Relaxed surfaces of InGa7As8 (F-43m)

Miller indices refer to the conventional cell with roughly a = 11.6 Å. A slab's termination, or an adsorbate's site, needn't be the most stable one. Unless it was free, the lattice is the bulk crystal's, which may come from another functional.

A (110) slab (24 As, 21 Ga and 3 In atoms), relaxed in r2SCAN with the first 24 atoms held:
48
Lattice="8.0954 0 0 0 11.4487 0 0 0 24.5382" pbc="T T F"
As 2.145 1.677 5.653
As 5.95 1.677 5.653
As 2.021 7.296 5.78
As 6.075 7.296 5.78
In 0 0.38 6.224
Ga 4.048 0.4 6.385
Ga 0 6.111 6.437
Ga 4.048 6.103 6.404
Ga 2.02 2.793 7.864
Ga 6.075 2.793 7.864
As 4.048 4.183 7.857
Ga 2.015 8.566 7.903
Ga 6.08 8.566 7.903
As 0 4.235 7.973
As 0 9.962 7.999
As 4.048 9.995 7.963
Ga 0 -0.001 9.968
Ga 4.048 0 9.968
As 2.024 1.431 9.968
As 6.072 1.431 9.968
Ga 0 5.725 9.968
In 4.048 5.724 9.968
As 1.945 7.211 9.968
As 6.151 7.211 9.968
Ga 2.011 8.629 11.949
Ga 6.085 8.629 11.949
Ga 2.011 2.857 11.974
Ga 6.084 2.857 11.974
As 0 4.302 11.987
As 0 10.035 11.991
As 4.048 10.046 11.991
As 4.048 4.233 12.098
As 2.023 7.139 13.932
As 6.072 7.139 13.932
As 2.101 1.488 14.034
As 5.995 1.488 14.034
Ga 0 5.722 14.03
Ga 4.048 5.729 14.079
Ga 4.048 11.441 14.064
In 0 11.412 14.264
Ga 2.062 3.364 15.569
Ga 6.034 3.364 15.569
Ga 2.025 8.914 15.582
Ga 6.07 8.914 15.582
As 0 4.508 16.185
As 4.048 10.151 16.174
As 4.048 4.575 16.274
As 0 9.93 16.469

A (110) slab (24 As, 21 Ga and 3 In atoms), relaxed in r2SCAN with the first 24 atoms held:
48
Lattice="8.0954 0 0 0 11.4487 0 0 0 24.5382" pbc="T T F"
As 0 9.955 5.61
As 0 4.464 5.84
As 4.048 4.52 5.771
As 4.048 10.138 5.847
Ga 2.027 8.905 6.441
Ga 6.069 8.905 6.441
Ga 2.055 3.313 6.467
Ga 6.041 3.313 6.467
In 0 11.36 7.871
As 2.099 1.455 8.017
As 5.997 1.455 8.017
Ga 0 5.687 7.99
Ga 4.048 5.69 7.955
Ga 4.048 11.411 7.975
As 2.023 7.108 8.07
As 6.072 7.108 8.07
Ga 2.024 2.862 10.046
Ga 6.071 2.862 10.046
As 4.048 4.237 9.968
As 0 4.293 10.047
Ga 2.023 8.587 10.047
Ga 6.072 8.587 10.047
As 4.048 10.018 10.047
As 0 9.962 10.126
Ga 4.048 0.009 12.043
Ga 0 5.735 12.045
Ga 0 0.017 12.058
As 2.026 1.445 12.085
As 6.069 1.445 12.085
In 4.048 5.725 12.077
As 1.946 7.232 12.086
As 6.149 7.232 12.086
As 0 9.978 14.032
As 0 4.251 14.052
Ga 2.018 8.589 14.146
Ga 6.078 8.589 14.146
As 4.048 10.018 14.067
Ga 2.017 2.81 14.187
Ga 6.078 2.81 14.187
As 4.048 4.191 14.193
Ga 0 6.122 15.593
Ga 4.048 6.118 15.637
Ga 4.048 0.421 15.652
In 0 0.386 15.812
As 2.019 7.307 16.258
As 6.076 7.307 16.258
As 2.139 1.687 16.391
As 5.956 1.687 16.391

A (110) slab with CO added as an adsorbate (24 As, 1 C, 21 Ga, 3 In and 1 O atoms), relaxed in r2SCAN with the first 24 atoms held:
50
Lattice="8.0954 0 0 0 11.4487 0 0 0 24.5382" pbc="T T F"
As 2.145 1.677 5.653
As 5.95 1.677 5.653
As 2.021 7.296 5.78
As 6.075 7.296 5.78
In 0 0.38 6.224
Ga 4.048 0.4 6.385
Ga 0 6.111 6.437
Ga 4.048 6.103 6.404
Ga 2.02 2.793 7.864
Ga 6.075 2.793 7.864
As 4.048 4.183 7.857
Ga 2.015 8.566 7.903
Ga 6.08 8.566 7.903
As 0 4.235 7.973
As 0 9.962 7.999
As 4.048 9.995 7.963
Ga 0 -0.001 9.968
Ga 4.048 0 9.968
As 2.024 1.431 9.968
As 6.072 1.431 9.968
Ga 0 5.725 9.968
In 4.048 5.724 9.968
As 1.945 7.211 9.968
As 6.151 7.211 9.968
Ga 2.011 2.848 11.979
Ga 6.084 2.848 11.98
As 0 4.294 11.985
Ga 2.012 8.626 11.951
Ga 6.083 8.623 11.956
As 4.048 10.042 11.995
As 8.094 10.031 11.991
As 4.048 4.223 12.092
As 2.026 7.136 13.909
As 6.074 7.13 13.938
As 2.097 1.469 14.035
As 5.995 1.476 14.039
Ga 0.007 5.719 14.019
Ga 4.042 5.721 14.062
Ga 4.047 11.421 14.078
In 8.093 11.388 14.271
Ga 2.058 3.345 15.563
Ga 6.037 3.358 15.562
Ga 6.081 8.899 15.599
Ga 2.053 8.768 15.709
As 0.005 4.506 16.177
As 4.062 10.133 16.182
As 4.042 4.566 16.259
As 0.002 9.92 16.472
C 2.175 7.517 17.501
O 2.158 7.175 18.574

A (110) slab with CO added as an adsorbate (24 As, 1 C, 21 Ga, 3 In and 1 O atoms), relaxed in r2SCAN with the first 24 atoms held:
50
Lattice="8.0954 0 0 0 11.4487 0 0 0 24.5382" pbc="T T F"
As 2.145 1.677 5.653
As 5.95 1.677 5.653
As 2.021 7.296 5.78
As 6.075 7.296 5.78
In 0 0.38 6.224
Ga 4.048 0.4 6.385
Ga 0 6.111 6.437
Ga 4.048 6.103 6.404
Ga 2.02 2.793 7.864
Ga 6.075 2.793 7.864
As 4.048 4.183 7.857
Ga 2.015 8.566 7.903
Ga 6.08 8.566 7.903
As 0 4.235 7.973
As 0 9.962 7.999
As 4.048 9.995 7.963
Ga 0 -0.001 9.968
Ga 4.048 0 9.968
As 2.024 1.431 9.968
As 6.072 1.431 9.968
Ga 0 5.725 9.968
In 4.048 5.724 9.968
As 1.945 7.211 9.968
As 6.151 7.211 9.968
Ga 2.012 2.86 11.969
Ga 6.083 2.855 11.978
As 8.094 4.302 11.99
Ga 2.013 8.615 11.959
Ga 6.083 8.615 11.959
As 0 10.02 11.983
As 4.048 10.036 11.99
As 4.048 4.233 12.1
As 2.024 7.122 13.944
As 6.072 7.13 13.945
As 2.099 1.48 13.998
As 5.995 1.479 14.036
Ga 8.094 5.704 14.045
Ga 4.05 5.709 14.094
Ga 4.043 11.435 14.053
In 0.004 11.403 14.239
Ga 6.037 3.346 15.584
Ga 2.026 8.906 15.582
Ga 6.069 8.916 15.584
Ga 2.061 3.225 15.69
As 8.094 4.49 16.189
As 4.043 10.153 16.171
As 4.053 4.556 16.275
As 0.004 9.936 16.461
C 2.049 2.046 17.516
O 2.051 1.643 18.568

A (110) slab with CO added as an adsorbate (24 As, 1 C, 21 Ga, 3 In and 1 O atoms), relaxed in r2SCAN with the first 24 atoms held:
50
Lattice="8.0954 0 0 0 11.4487 0 0 0 24.5382" pbc="T T F"
As 0 9.955 5.61
As 0 4.464 5.84
As 4.048 4.52 5.771
As 4.048 10.138 5.847
Ga 2.027 8.905 6.441
Ga 6.069 8.905 6.441
Ga 2.055 3.313 6.467
Ga 6.041 3.313 6.467
In 0 11.36 7.871
As 2.099 1.455 8.017
As 5.997 1.455 8.017
Ga 0 5.687 7.99
Ga 4.048 5.69 7.955
Ga 4.048 11.411 7.975
As 2.023 7.108 8.07
As 6.072 7.108 8.07
Ga 2.024 2.862 10.046
Ga 6.071 2.862 10.046
As 4.048 4.237 9.968
As 0 4.293 10.047
Ga 2.023 8.587 10.047
Ga 6.072 8.587 10.047
As 4.048 10.018 10.047
As 0 9.962 10.126
Ga 4.048 0.007 12.044
Ga -0.001 5.739 12.045
Ga 0 0.011 12.063
As 2.025 1.441 12.085
As 6.07 1.441 12.085
In 4.048 5.743 12.061
As 1.942 7.239 12.091
As 6.152 7.24 12.092
As 0 9.976 14.045
As 4.047 4.205 14.144
As 0 4.256 14.056
As 4.047 10.016 14.075
Ga 2.025 2.821 14.172
Ga 6.069 2.822 14.174
Ga 2.018 8.581 14.163
Ga 6.076 8.581 14.164
Ga 4.048 0.425 15.649
Ga 8.094 6.123 15.609
In 8.094 0.403 15.806
Ga 4.047 5.994 15.779
As 2.015 7.303 16.27
As 6.079 7.305 16.272
As 2.143 1.702 16.382
As 5.951 1.704 16.383
C 4.049 4.897 17.671
O 4.053 4.556 18.745

A (110) slab with CO added as an adsorbate (24 As, 1 C, 21 Ga, 3 In and 1 O atoms), relaxed in r2SCAN with the first 24 atoms held:
50
Lattice="8.0954 0 0 0 11.4487 0 0 0 24.5382" pbc="T T F"
As 0 9.955 5.61
As 0 4.464 5.84
As 4.048 4.52 5.771
As 4.048 10.138 5.847
Ga 2.027 8.905 6.441
Ga 6.069 8.905 6.441
Ga 2.055 3.313 6.467
Ga 6.041 3.313 6.467
In 0 11.36 7.871
As 2.099 1.455 8.017
As 5.997 1.455 8.017
Ga 0 5.687 7.99
Ga 4.048 5.69 7.955
Ga 4.048 11.411 7.975
As 2.023 7.108 8.07
As 6.072 7.108 8.07
Ga 2.024 2.862 10.046
Ga 6.071 2.862 10.046
As 4.048 4.237 9.968
As 0 4.293 10.047
Ga 2.023 8.587 10.047
Ga 6.072 8.587 10.047
As 4.048 10.018 10.047
As 0 9.962 10.126
Ga 4.048 0.015 12.04
Ga 0 5.734 12.045
Ga 0 0.025 12.053
As 2.027 1.451 12.089
As 6.068 1.451 12.089
In 4.048 5.718 12.082
As 1.947 7.228 12.084
As 6.148 7.228 12.084
As 0 9.987 14.01
As 0 4.25 14.057
Ga 2.013 8.599 14.131
Ga 6.082 8.6 14.131
As 4.047 10.022 14.064
Ga 2.015 2.806 14.202
Ga 6.079 2.806 14.201
As 4.047 4.194 14.205
Ga -0.001 6.127 15.589
Ga 4.047 6.133 15.635
Ga 4.048 0.42 15.657
In 8.094 0.29 15.895
As 2.014 7.322 16.251
As 6.081 7.323 16.252
As 2.131 1.672 16.391
As 5.964 1.673 16.391
C 8.093 10.219 17.935
O 8.094 9.803 18.98
